Relaxed point defects in CoAl4 (Cmmm)

Each is one defect in a periodic cell, named by the atoms that it adds and removes. Nearby atoms may have rearranged, and its site needn't be the most stable one. Unless it was free, the lattice is the bulk crystal's, which may come from another functional.

One interstitial Si atom (Al60Co15Si), relaxed in r2SCAN with the lattice free:
76
Lattice="-0.008 8.831 0 -10.1315 -13.2375 0.0001 0 0 12.5523" pbc="T T T"
Al -10.129 -10.061 0.001
Al -10.058 -7.431 0.036
Al -8.107 -3.083 0.026
Al -3.993 3.115 0.084
Al -4.059 -2.973 0.26
Al -10.1 -11.94 2.034
Al -6.036 -5.644 2.05
Al -4.022 1.299 2.042
Al -1.991 3.19 2.01
Al -8.074 -10.054 2.06
Al -8.068 -7.528 2.085
Al -10.102 -5.636 2.109
Al -6.078 -3.112 2.098
Al -1.975 5.726 2.115
Al -4.009 -1.203 2.152
Co -10.1 -13.12 4.166
Al -10.068 -10.157 4.166
Co -8.062 -8.821 4.166
Al -10.111 -7.541 4.166
Al -6.08 -7.447 4.166
Al -8.112 -5.664 4.166
Co -6.051 -4.424 4.166
Al -4.002 -3.152 4.166
Al -8.048 -3.043 4.166
Al -6.017 -1.241 4.166
Al -1.986 -1.201 4.166
Co -4.018 0.136 4.166
Al -1.986 1.423 4.166
Al -4.043 3.075 4.166
Co -1.99 4.342 4.166
Al -8.068 -7.528 6.246
Al -10.102 -5.636 6.222
Al -6.078 -3.112 6.233
Al -4.009 -1.203 6.18
Al -1.975 5.726 6.216
Al -10.1 -11.94 6.298
Al -8.074 -10.054 6.272
Al -6.036 -5.644 6.282
Al -4.022 1.299 6.289
Al -1.991 3.19 6.321
Al -4.059 -2.973 8.072
Al -3.993 3.115 8.247
Al -10.129 -10.061 8.331
Co -8.088 -8.785 8.348
Al -6.023 -7.53 8.349
Al -10.058 -7.431 8.296
Al -8.023 -5.705 8.349
Al -8.107 -3.083 8.305
Al -1.978 1.225 8.344
Co -10.089 -4.462 8.355
Co -5.998 -4.361 8.394
Al -1.986 -1.368 8.449
Al -6.095 -1.289 8.399
Co -4.016 -0.06 8.362
Co -2.038 4.584 8.471
Al -10.046 -11.978 10.442
Al -8.165 -10.048 10.442
Al -8.077 -7.553 10.442
Al -10 -5.654 10.442
Al -6.119 -5.713 10.442
Al -3.953 -4.174 10.442
Al -6.309 -3.097 10.442
Al -4.041 -1.345 10.442
Al -4.008 1.253 10.442
Al -1.854 3.108 10.442
Si -1.632 5.739 10.442
Al -1.986 -1.368 12.434
Co -2.038 4.584 12.413
Co -8.088 -8.785 12.536
Al -6.023 -7.53 12.535
Al -8.023 -5.705 12.534
Co -10.089 -4.462 12.529
Co -5.998 -4.361 12.49
Al -6.095 -1.289 12.485
Co -4.016 -0.06 12.521
Al -1.978 1.225 12.539
